Relaxed surfaces of Ru2Si3 (P-4c2)

Miller indices refer to the conventional cell with roughly a = 5.6 Å, c = 8.9 Å. A slab's termination, or an adsorbate's site, needn't be the most stable one. Unless it was free, the lattice is the bulk crystal's, which may come from another functional.

A (201) slab (32 Ru and 48 Si atoms), relaxed in r2SCAN+rVV10 with the first 31 atoms held:
80
Lattice="5.5585 0 0 0 18.5443 0 0 0 24.8729" pbc="T T F"
Si 3.731 14.22 10.451
Si 0.801 8.051 10.697
Ru 2.779 11.826 10.696
Si 3.731 9.431 10.94
Ru 2.779 3.631 11.034
Si 3.912 6.229 11.011
Si 3.912 1.529 11.213
Si 4.758 17.169 11.187
Ru 0 4.663 11.358
Ru 0 14.967 11.683
Si 1.828 18.44 11.777
Si 4.758 12.27 12.022
Ru 2.779 16.045 12.021
Si 1.647 10.449 12.337
Si 1.828 13.65 12.266
Ru 2.779 7.851 12.36
Si 0.801 2.844 12.513
Si 1.647 5.749 12.539
Ru 0 8.883 12.684
Ru 0 0.643 13.008
Si 3.731 4.115 13.102
Ru 2.779 1.72 13.347
Si 0.801 16.49 13.348
Si 3.731 17.87 13.592
Ru 2.779 12.07 13.686
Si 3.912 14.668 13.663
Si 4.758 7.063 13.839
Si 3.912 9.969 13.865
Ru 0 13.102 14.01
Ru 0 4.862 14.334
Si 1.828 8.335 14.428
Si 0.666 4.743 7.424
Si 1.211 8.271 7.408
Ru 0.283 10.48 7.581
Si 3.5 5.828 7.716
Ru 5.529 2.54 7.818
Ru 2.656 3.507 8.135
Si 1.545 0.822 8.189
Si 3.63 16.065 8.431
Ru 2.588 13.883 8.539
Si 3.789 1.286 8.583
Si 4.418 12.235 8.57
Si 4.707 8.912 8.708
Ru 5.368 14.53 8.721
Ru 5.504 6.569 8.974
Si 1.931 10.062 9.125
Si 4.571 4.118 9.285
Ru 2.755 7.641 9.321
Si 1.863 5.308 9.61
Si 1.491 15.904 9.729
Ru 2.828 17.929 9.694
Si 0.984 2.641 9.919
Ru 0.033 0.46 9.983
Si 0.858 12.987 9.992
Ru 0.028 10.724 10.402
Si 4.717 2.311 14.614
Ru 2.785 5.937 14.602
Si 1.917 3.596 14.91
Ru 2.79 16.238 15.04
Si 1.79 14.015 15.139
Si 0.848 11.276 15.237
Si 1.114 0.822 15.446
Ru 5.539 17.276 15.36
Ru 0.016 9.021 15.734
Si 3.782 12.463 15.747
Si 0.794 6.492 15.957
Ru 2.806 10.053 16.03
Si 4.673 15.122 16.081
Si 3.622 18.406 16.139
Si 3.699 7.665 16.222
Ru 2.985 2.091 16.274
Si 3.892 4.398 16.385
Ru 0.272 2.907 16.46
Ru 0.127 13.077 16.89
Si 1.239 15.876 16.885
Si 4.871 10.79 17.25
Ru 2.853 14.117 17.186
Ru 2.527 6.158 17.431
Si 1.629 8.352 17.519
Si 2.095 11.913 17.516

A (001) slab (32 Ru and 48 Si atoms), relaxed in r2SCAN+rVV10 with the first 46 atoms held:
80
Lattice="5.5585 0 0 0 11.1169 0 0 0 32.1116" pbc="T T F"
Ru 0 0 11.633
Si 3.731 1.828 11.633
Si 1.828 3.731 11.633
Ru 0 5.558 11.633
Si 3.731 7.386 11.633
Si 1.828 9.289 11.633
Ru 0 2.779 12.715
Ru 0 8.338 12.715
Si 1.647 0.801 13.023
Si 3.912 4.758 13.023
Si 1.647 6.359 13.023
Si 3.912 10.316 13.023
Ru 2.779 2.779 13.844
Ru 2.779 8.338 13.844
Si 4.758 1.647 14.666
Si 0.801 3.912 14.666
Si 4.758 7.205 14.666
Si 0.801 9.47 14.666
Ru 2.779 0 14.974
Ru 2.779 5.558 14.974
Ru 0 0 16.056
Si 1.828 1.828 16.056
Si 3.731 3.731 16.056
Ru 0 5.558 16.056
Si 1.828 7.386 16.056
Si 3.731 9.289 16.056
Ru 0 2.779 17.138
Ru 0 8.338 17.138
Si 3.912 0.801 17.446
Si 1.647 4.758 17.446
Si 3.912 6.359 17.446
Si 1.647 10.316 17.446
Ru 2.779 2.779 18.267
Ru 2.779 8.338 18.267
Si 0.801 1.647 19.089
Si 4.758 3.912 19.089
Si 0.801 7.205 19.089
Si 4.758 9.47 19.089
Ru 2.779 0 19.397
Ru 2.779 5.558 19.397
Ru 0 0 20.479
Si 3.731 1.828 20.479
Si 1.828 3.731 20.479
Ru 0 5.558 20.479
Si 3.731 7.386 20.479
Si 1.828 9.289 20.479
Ru 0 5.558 7.198
Si 3.779 4.039 7.618
Si 1.78 7.077 7.618
Ru 5.558 2.832 8.442
Ru 0.001 8.285 8.442
Si 1.525 4.632 8.621
Si 4.033 6.485 8.621
Si 4.568 0.773 9.117
Si 0.99 10.344 9.117
Ru 2.866 2.8 9.556
Ru 2.693 8.317 9.556
Si 4.776 3.875 10.313
Si 0.782 7.242 10.313
Si 0.926 1.777 10.35
Si 4.633 9.34 10.35
Ru 2.779 0 10.548
Ru 2.779 5.558 10.518
Ru 0.016 2.774 21.613
Ru 5.543 8.342 21.613
Si 1.726 0.806 21.756
Si 3.833 10.311 21.756
Si 3.914 4.738 21.939
Si 1.644 6.379 21.939
Ru 2.794 2.71 22.534
Ru 2.765 8.407 22.534
Si 4.692 1.331 23.295
Si 0.867 9.786 23.295
Si 0.967 4.075 23.459
Si 4.592 7.042 23.459
Ru 2.779 0 23.699
Ru 2.779 5.558 23.735
Si 1.478 1.848 24.474
Si 4.08 9.269 24.474
Ru 0 0 24.907

A (001) slab (32 Ru and 48 Si atoms), relaxed in r2SCAN+rVV10 with the first 46 atoms held:
80
Lattice="7.8609 0 0 0 7.8609 0 0 0 32.1116" pbc="T T F"
Ru 0 0 11.633
Si 2.585 0 11.633
Si 5.276 0 11.633
Si 1.345 3.93 11.633
Ru 3.93 3.93 11.633
Si 6.516 3.93 11.633
Ru 5.896 1.965 12.715
Ru 1.965 5.896 12.715
Si 0.598 1.731 13.023
Si 3.332 2.2 13.023
Si 4.529 5.661 13.023
Si 7.263 6.13 13.023
Ru 3.93 0 13.844
Ru 0 3.93 13.844
Si 6.13 0.598 14.666
Si 5.661 3.332 14.666
Si 2.2 4.529 14.666
Si 1.731 7.263 14.666
Ru 1.965 1.965 14.974
Ru 5.896 5.896 14.974
Ru 0 0 16.056
Si 3.93 1.345 16.056
Si 0 2.585 16.056
Ru 3.93 3.93 16.056
Si 0 5.276 16.056
Si 3.93 6.516 16.056
Ru 5.896 1.965 17.138
Ru 1.965 5.896 17.138
Si 1.731 0.598 17.446
Si 2.2 3.332 17.446
Si 5.661 4.529 17.446
Si 6.13 7.263 17.446
Ru 3.93 0 18.267
Ru 0 3.93 18.267
Si 7.263 1.731 19.089
Si 4.529 2.2 19.089
Si 3.332 5.661 19.089
Si 0.598 6.13 19.089
Ru 1.965 1.965 19.397
Ru 5.896 5.896 19.397
Ru 0 0 20.479
Si 2.585 0 20.479
Si 5.276 0 20.479
Si 1.345 3.93 20.479
Ru 3.93 3.93 20.479
Si 6.516 3.93 20.479
Si 3.85 1.545 7.443
Si 4.01 6.315 7.443
Ru 3.93 3.93 7.569
Ru 5.908 2.009 8.381
Si 1.887 3.355 8.428
Si 5.974 4.506 8.428
Ru 1.953 5.852 8.381
Si 1.315 0.113 9.173
Si 6.546 7.748 9.173
Ru 3.93 0 9.338
Ru 0 3.93 9.59
Si 4.17 2.523 9.795
Si 3.691 5.337 9.795
Ru 1.931 1.937 10.537
Si 7.087 1.914 10.451
Si 0.774 5.947 10.451
Ru 5.93 5.924 10.537
Ru 5.861 1.994 21.575
Ru 2 5.867 21.575
Si 3.156 2.017 21.66
Si 4.704 5.844 21.66
Si 0.24 1.407 22.317
Si 7.621 6.454 22.317
Ru 3.93 0 22.521
Ru 0 3.93 22.774
Si 5.245 3.817 22.938
Si 2.616 4.043 22.938
Si 5.817 0.576 23.684
Ru 1.977 1.922 23.73
Ru 5.884 5.939 23.73
Si 2.044 7.285 23.684
Ru 0 0 24.543
Si 7.781 2.385 24.668
Si 0.08 5.476 24.668

A (001) slab (48 Ru and 72 Si atoms), relaxed in r2SCAN+rVV10 with the first 46 atoms held:
120
Lattice="7.8609 0 0 0 7.8609 0 0 0 40.9574" pbc="T T F"
Ru 0 0 16.056
Si 3.93 1.345 16.056
Si 0 2.585 16.056
Ru 3.93 3.93 16.056
Si 0 5.276 16.056
Si 3.93 6.516 16.056
Ru 5.896 1.965 17.138
Ru 1.965 5.896 17.138
Si 1.731 0.598 17.446
Si 2.2 3.332 17.446
Si 5.661 4.529 17.446
Si 6.13 7.263 17.446
Ru 3.93 0 18.267
Ru 0 3.93 18.267
Si 7.263 1.731 19.089
Si 4.529 2.2 19.089
Si 3.332 5.661 19.089
Si 0.598 6.13 19.089
Ru 1.965 1.965 19.397
Ru 5.896 5.896 19.397
Ru 0 0 20.479
Si 2.585 0 20.479
Si 5.276 0 20.479
Si 1.345 3.93 20.479
Ru 3.93 3.93 20.479
Si 6.516 3.93 20.479
Ru 5.896 1.965 21.56
Ru 1.965 5.896 21.56
Si 0.598 1.731 21.868
Si 3.332 2.2 21.868
Si 4.529 5.661 21.868
Si 7.263 6.13 21.868
Ru 3.93 0 22.69
Ru 0 3.93 22.69
Si 6.13 0.598 23.512
Si 5.661 3.332 23.512
Si 2.2 4.529 23.512
Si 1.731 7.263 23.512
Ru 1.965 1.965 23.82
Ru 5.896 5.896 23.82
Ru 0 0 24.902
Si 3.93 1.345 24.902
Si 0 2.585 24.902
Ru 3.93 3.93 24.902
Si 0 5.276 24.902
Si 3.93 6.516 24.902
Si 3.864 1.537 7.415
Si 3.997 6.324 7.415
Ru 3.93 3.93 7.558
Ru 5.908 2.017 8.368
Si 1.87 3.353 8.428
Si 5.99 4.507 8.428
Ru 1.953 5.844 8.368
Si 1.29 0.097 9.182
Si 6.571 7.764 9.182
Ru 3.93 0 9.333
Ru 0 3.93 9.626
Si 4.146 2.56 9.741
Si 3.715 5.301 9.741
Ru 1.959 1.934 10.537
Si 7.023 1.964 10.476
Si 0.838 5.897 10.476
Ru 5.902 5.926 10.537
Ru 0 0 11.47
Si 5.191 0.058 11.557
Ru 3.93 3.93 11.613
Si 2.67 7.803 11.557
Si 1.373 3.867 11.726
Si 6.488 3.994 11.726
Ru 5.919 1.932 12.748
Ru 1.942 5.929 12.748
Si 3.297 2.133 12.919
Si 4.564 5.728 12.919
Si 0.541 1.666 13.052
Si 7.32 6.195 13.052
Ru 3.93 0 13.856
Ru 0 3.93 13.864
Si 5.636 3.364 14.637
Si 2.225 4.496 14.637
Si 6.1 0.617 14.715
Si 1.761 7.243 14.715
Ru 1.962 1.956 14.95
Ru 5.899 5.905 14.95
Ru 5.892 1.974 26.008
Ru 1.969 5.887 26.008
Si 2.17 3.313 26.242
Si 5.691 4.548 26.242
Si 1.706 0.566 26.321
Si 6.155 7.295 26.321
Ru 3.93 0 27.094
Ru 0 3.93 27.101
Si 4.471 2.264 27.905
Si 3.389 5.597 27.905
Si 7.227 1.798 28.038
Si 0.634 6.063 28.038
Ru 1.989 1.998 28.209
Ru 5.872 5.863 28.209
Si 5.304 0.063 29.231
Si 2.557 7.798 29.231
Ru 0 0 29.345
Si 1.261 3.873 29.4
Si 6.6 3.988 29.4
Ru 3.93 3.93 29.487
Ru 5.89 1.996 30.421
Ru 1.971 5.865 30.421
Si 3.092 1.967 30.482
Si 4.769 5.894 30.482
Si 0.216 1.371 31.216
Si 7.645 6.49 31.216
Ru 3.93 0 31.331
Ru 0 3.93 31.624
Si 5.22 3.834 31.776
Si 2.641 4.027 31.776
Si 5.801 0.577 32.529
Si 2.06 7.284 32.529
Ru 1.977 1.914 32.59
Ru 5.884 5.947 32.59
Ru 0 0 33.399
Si 7.794 2.393 33.542
Si 0.067 5.468 33.542
